Relaxed crystal structures

ZnNi2O4 (Fd-3m), relaxed in r2SCAN:
{"group": "Fd-3m", "origin": 2, "cell": {"a": 8.176}, "sites": [["Zn", "8a", 0.125, 0.125, 0.125], ["Ni", "16d", 0.5, 0.5, 0.5], ["O", "32e", 0.2629, 0.2629, 0.2629]]}

Ni3RhO6 (R3), relaxed in r2SCAN:
{"group": "R3", "cell": {"a": 4.939, "c": 13.357}, "sites": [["Ni", "3a", 0, 0, 0.352], ["Ni", "3a", 0, 0, 0.6513], ["Ni", "3a", 0, 0, 0.8492], ["Rh", "3a", 0, 0, 0.1543], ["O", "9b", 0.3096, 0.0071, 0.2529], ["O", "9b", 0.7012, 0.0066, 0.752]]}
